Relaxed point defects in Ta3Ge2 (P4/mbm)

Each is one defect in a periodic cell, named by the atoms that it adds and removes. Nearby atoms may have rearranged, and its site needn't be the most stable one. Unless it was free, the lattice is the bulk crystal's, which may come from another functional.

One Ta vacancy (Ge24Ta35), relaxed in r2SCAN:
59
Lattice="6.814 6.814 0 -6.814 6.814 0 0 0 10.644" pbc="T T T"
Ge 0.921 2.566 0.094
Ge -0.841 4.328 0.094
Ge 2.381 5.788 0.212
Ta -1.226 2.181 1.774
Ta -2.261 5.708 1.774
Ta 4.577 5.683 1.774
Ta -4.513 7.96 1.774
Ta 2.276 7.984 1.774
Ta -1.135 9.086 1.774
Ta 1.142 11.363 1.774
Ge 2.381 5.788 3.336
Ge 0.921 2.566 3.454
Ge -0.841 4.328 3.454
Ta -0.002 0.023 3.569
Ta -3.384 3.405 3.569
Ge -4.319 5.902 3.552
Ta -0.009 6.832 3.589
Ge -2.498 7.723 3.567
Ge 4.263 7.67 3.588
Ge 0.917 9.322 3.554
Ta -3.389 10.212 3.589
Ge -0.899 11.138 3.554
Ta -1.137 2.27 5.299
Ta 1.153 4.56 5.291
Ta -2.268 5.642 5.316
Ta 4.522 5.657 5.323
Ta 2.25 7.93 5.323
Ta -4.579 7.953 5.316
Ta -1.137 9.084 5.328
Ta 1.138 11.359 5.33
Ge 0.9 2.506 7.096
Ta 3.402 3.402 7.096
Ge -0.901 4.307 7.096
Ge -4.315 5.906 7.096
Ge 2.494 5.901 7.096
Ta -0.005 6.809 7.096
Ta 6.807 6.817 7.096
Ge -2.509 7.712 7.096
Ge 4.322 7.729 7.096
Ge 0.914 9.311 7.096
Ta 3.41 10.214 7.096
Ge -0.91 11.135 7.096
Ta -1.137 2.27 8.892
Ta 1.153 4.56 8.901
Ta -2.268 5.642 8.876
Ta 4.522 5.657 8.869
Ta 2.25 7.93 8.869
Ta -4.579 7.953 8.876
Ta -1.137 9.084 8.864
Ta 1.138 11.359 8.862
Ta -0.002 0.023 10.623
Ta -3.384 3.405 10.623
Ge -4.319 5.902 10.64
Ta -0.009 6.832 10.603
Ge -2.498 7.723 10.625
Ge 4.263 7.67 10.604
Ge 0.917 9.322 10.638
Ta -3.389 10.212 10.603
Ge -0.899 11.138 10.638

One Ge vacancy (Ge23Ta36), relaxed in r2SCAN:
59
Lattice="6.814 6.814 0 -6.814 6.814 0 0 0 10.644" pbc="T T T"
Ge 0.912 2.502 0
Ta 3.384 3.471 0
Ge -0.905 4.319 0
Ge -4.312 5.909 0
Ta 0.064 6.791 0
Ta 6.792 6.824 0
Ge 4.15 7.557 0
Ge -2.481 7.74 0
Ge 0.912 9.309 0
Ta 3.417 10.199 0
Ge -0.912 11.133 0
Ta -1.183 2.224 1.727
Ta 1.192 4.599 1.69
Ta 4.532 5.634 1.763
Ta -2.27 5.689 1.766
Ta 2.227 7.939 1.763
Ta -4.532 7.951 1.766
Ta -1.138 9.083 1.776
Ta 1.147 11.368 1.765
Ta -0.004 0.014 3.533
Ge 0.908 2.525 3.514
Ta -3.393 3.403 3.533
Ta 3.414 3.414 3.539
Ge -0.882 4.315 3.514
Ge -4.313 5.908 3.549
Ge 2.501 5.908 3.505
Ta 0.007 6.821 3.539
Ge 4.311 7.718 3.549
Ge 0.921 9.321 3.547
Ge -0.9 11.142 3.547
Ge -2.496 7.725 3.554
Ta -1.133 2.274 5.322
Ta 1.16 4.567 5.322
Ta -2.25 5.662 5.322
Ta 4.53 5.665 5.322
Ta 2.258 7.937 5.322
Ta -4.56 7.971 5.322
Ta -1.133 9.088 5.322
Ta 1.143 11.364 5.322
Ta -0.004 0.014 7.11
Ge 0.908 2.525 7.13
Ta -3.393 3.403 7.11
Ta 3.414 3.414 7.105
Ge -0.882 4.315 7.13
Ge -4.313 5.908 7.095
Ge 2.501 5.908 7.139
Ta 0.007 6.821 7.105
Ge -2.496 7.725 7.09
Ge 4.311 7.718 7.095
Ge 0.921 9.321 7.097
Ge -0.9 11.142 7.097
Ta -1.183 2.224 8.917
Ta 4.532 5.634 8.881
Ta -2.27 5.689 8.878
Ta 2.227 7.939 8.881
Ta -4.532 7.951 8.878
Ta -1.138 9.083 8.868
Ta 1.147 11.368 8.879
Ta 1.192 4.599 8.954
